Relaxed structures: Fd-3m C(100) on Fm-3m LiCl(100)

2 cells of C(100) on 1 of LiCl(100), with [010] along [011]; the film is strained by +1.0% and +1.0% in the plane and −0.1% along its normal. The learned potential PET-MAD placed the film on the substrate, for up to three pairs of terminations. DFT then relaxed up to 6 Å on each side of the interface, with the rest of the substrate held and the rest of the film rigid, and the same atoms of each slab alone.

The interface (C32Cl8H4Li8), relaxed in r2SCAN+rVV10:
52
Lattice="3.5939 0 0 0 3.5939 0 0 0 48" pbc="T T F"
Cl 0.003 3.591 6.782
Li 1.8 1.8 6.958
Li 0.009 0.006 9.323
Cl 1.797 1.794 9.389
Cl 0 0 11.907
Li 1.797 1.797 11.907
Li 0 0 14.448
Cl 1.797 1.797 14.448
Cl 0 0 16.99
Li 1.797 1.797 16.99
Li 0 0 19.531
Cl 1.797 1.797 19.531
Cl 0.007 0.012 22.052
Li 1.803 1.808 22.074
Li 0.017 0.027 24.52
Cl 1.816 1.826 24.597
C 0.597 0.616 27.137
C 3.206 3.225 27.126
C 1.904 0.125 27.794
C 0.106 1.922 27.794
C 2.738 1.087 28.736
C 1.068 2.757 28.736
C 0.106 0.125 29.607
C 1.904 1.923 29.658
C 1 1.019 30.519
C 2.807 2.826 30.52
C 1.904 0.126 31.407
C 0.107 1.923 31.407
C 2.802 1.024 32.295
C 1.005 2.821 32.295
C 0.107 0.126 33.184
C 1.904 1.923 33.184
C 1.005 1.024 34.072
C 2.802 2.821 34.072
C 1.904 0.126 34.96
C 0.107 1.923 34.96
C 2.802 1.024 35.849
C 1.005 2.821 35.849
C 0.107 0.125 36.733
C 1.904 1.922 36.733
C 1.006 1.024 37.619
C 2.802 2.821 37.619
C 1.902 0.124 38.5
C 0.105 1.921 38.5
C 2.799 1.02 39.398
C 1.002 2.817 39.398
C 0.212 0.231 40.231
C 2.009 2.028 40.231
H 0.922 0.943 40.49
H 2.72 2.74 40.49
H 1.723 1.737 41.243
H 3.52 3.534 41.243

The strained slab of Fd-3m C(100) alone (C32H4), relaxed in r2SCAN+rVV10:
36
Lattice="3.5939 0 0 0 3.5939 0 0 0 28" pbc="T T F"
C 0.605 0.627 6.942
C 3.217 3.239 6.941
C 1.911 0.136 7.605
C 0.114 1.933 7.606
C 2.746 1.099 8.549
C 1.077 2.768 8.549
C 0.114 0.136 9.419
C 1.911 1.933 9.472
C 1.008 1.03 10.333
C 2.814 2.837 10.333
C 1.911 0.136 11.22
C 0.114 1.933 11.22
C 2.81 1.035 12.109
C 1.013 2.832 12.109
C 0.114 0.136 12.997
C 1.911 1.933 12.997
C 1.013 1.035 13.885
C 2.81 2.832 13.885
C 1.911 0.136 14.774
C 0.114 1.933 14.774
C 2.81 1.035 15.662
C 1.013 2.832 15.662
C 0.114 0.136 16.546
C 1.911 1.933 16.546
C 1.013 1.035 17.433
C 2.81 2.832 17.433
C 1.91 0.135 18.314
C 0.113 1.932 18.314
C 2.807 1.031 19.212
C 1.01 2.828 19.212
C 0.22 0.241 20.045
C 2.017 2.038 20.045
H 0.93 0.953 20.304
H 2.727 2.75 20.304
H 1.73 1.747 21.056
H 3.527 3.544 21.056
